Relaxed surfaces of Pd2CuB (Cmcm)

Miller indices refer to the conventional cell with roughly a = 3.3 Å, b = 10.7 Å, c = 5.5 Å. A slab's termination, or an adsorbate's site, needn't be the most stable one. Unless it was free, the lattice is the bulk crystal's, which may come from another functional.

A (130) slab (10 B, 10 Cu and 20 Pd atoms), relaxed in r2SCAN:
40
Lattice="5.4945 0 0 0 7.3064 0 0 0 26.0055" pbc="T T F"
B 1.374 4.785 7.602
Pd 0.004 3.284 8.032
Pd 2.744 3.284 8.032
Cu 1.374 1.001 8.057
Cu 4.121 0.985 8.073
Pd 0 6.065 8.414
Pd 2.747 6.065 8.414
B 4.121 4.555 9.137
B 1.374 2.562 9.514
Pd 2.75 1.025 10.345
Pd 5.492 1.025 10.345
Cu 1.374 6.057 10.634
Cu 4.121 6.064 10.665
Pd 0 3.792 10.773
Pd 2.748 3.792 10.773
B 4.121 2.284 11.515
B 1.374 0.344 11.973
Pd 0.005 6.145 12.924
Pd 2.742 6.145 12.924
Cu 1.374 3.868 13.001
Cu 4.121 3.883 13.004
Pd 2.753 1.605 13.082
Pd 5.489 1.605 13.082
B 4.121 0.1 14.033
B 1.374 5.466 14.49
Pd 0 3.958 15.232
Pd 2.747 3.958 15.232
Cu 1.374 1.686 15.34
Cu 4.121 1.693 15.371
Pd 0.003 6.725 15.661
Pd 2.744 6.725 15.661
B 4.121 5.189 16.491
B 1.374 3.196 16.868
Pd 0 1.685 17.591
Pd 2.747 1.685 17.591
Cu 4.121 6.75 17.949
Cu 1.374 6.765 17.933
Pd 2.751 4.466 17.974
Pd 5.491 4.466 17.974
B 4.121 2.965 18.404

A (021) slab (6 B, 6 Cu and 12 Pd atoms), relaxed in r2SCAN:
24
Lattice="3.338 0 0 -1.669 7.6487 0 0 0 24.1338" pbc="T T F"
Pd 1.668 6.804 7.234
Cu 0.001 4.719 7.282
Pd 1.666 2.536 7.514
B 1.668 0.382 7.773
B -0.006 3.195 8.71
Pd -0.002 1.053 9.08
Pd 1.668 4.587 9.328
Cu -0.001 6.6 9.257
Pd 0 3.068 10.936
Cu 1.668 1.008 11.128
Pd 1.668 6.582 11.275
B 1.672 4.413 11.491
B -0.003 7.183 12.643
Pd 0.001 5.014 12.859
Cu 1.67 2.939 13.006
Pd 0 0.879 13.197
Pd 0.001 7.009 14.805
Cu 1.67 4.996 14.876
Pd 0.002 2.894 15.054
B 0.006 0.752 15.424
B 1.67 3.565 16.36
Pd 1.672 1.411 16.62
Pd 0.001 4.792 16.899
Cu 1.668 6.877 16.852

A (010) slab (6 B, 6 Cu and 12 Pd atoms), relaxed in r2SCAN:
24
Lattice="3.338 0 0 0 5.4945 0 0 0 29.0959" pbc="T T F"
B 0 4.121 7.315
Pd 1.669 2.792 7.622
Pd 1.669 5.449 7.622
Cu 0 1.374 9.124
Cu 0 4.121 9.309
Pd 1.669 0.012 10.782
Pd 1.669 2.736 10.782
B 0 1.374 11.279
B 1.669 4.121 12.466
Pd 0 2.754 13.003
Pd 0 5.488 13.003
Cu 1.669 1.374 14.525
Cu 1.669 4.121 14.571
Pd 0 0.006 16.093
Pd 0 2.741 16.093
B 1.669 1.374 16.63
B 0 4.121 17.816
Pd 1.669 2.759 18.314
Pd 1.669 5.483 18.314
Cu 0 1.374 19.787
Cu 0 4.121 19.972
Pd 1.669 0.045 21.474
Pd 1.669 2.702 21.474
B 0 1.374 21.781

A (111) slab (8 B, 8 Cu and 16 Pd atoms), relaxed in r2SCAN:
32
Lattice="5.5766 0 0 -0.999 6.3509 0 0 0 24.5105" pbc="T T F"
Pd 2.501 1.182 7.297
Cu 0.439 2.844 7.547
Pd 4.01 4.573 7.839
B 2.481 3.158 8.016
B 4.02 0.109 8.277
Pd 1.419 5.019 8.528
Cu 0.46 0.475 8.669
Pd 4.13 2.166 9.17
Pd 1.492 2.617 9.938
Cu -0.512 4.39 10.179
Pd 3.115 6.124 10.468
B 1.5 4.679 10.723
B 3.101 1.659 11.059
Pd 1.485 0.209 11.259
Cu 5.105 1.977 11.594
Pd 3.109 3.738 11.85
Pd 0.47 4.21 12.66
Cu 4.05 5.971 12.916
Pd 3.093 1.388 13.252
B 0.478 6.289 13.451
B 2.079 3.269 13.788
Pd 0.464 1.824 14.042
Cu 4.09 3.558 14.331
Pd 2.087 5.331 14.572
Pd -0.551 5.782 15.341
Cu 4.118 1.123 15.841
Pd 2.16 2.929 15.982
B 0.558 1.488 16.234
B 1.098 4.79 16.494
Pd -0.432 3.375 16.671
Cu 3.14 5.104 16.964
Pd 2.076 0.415 17.213
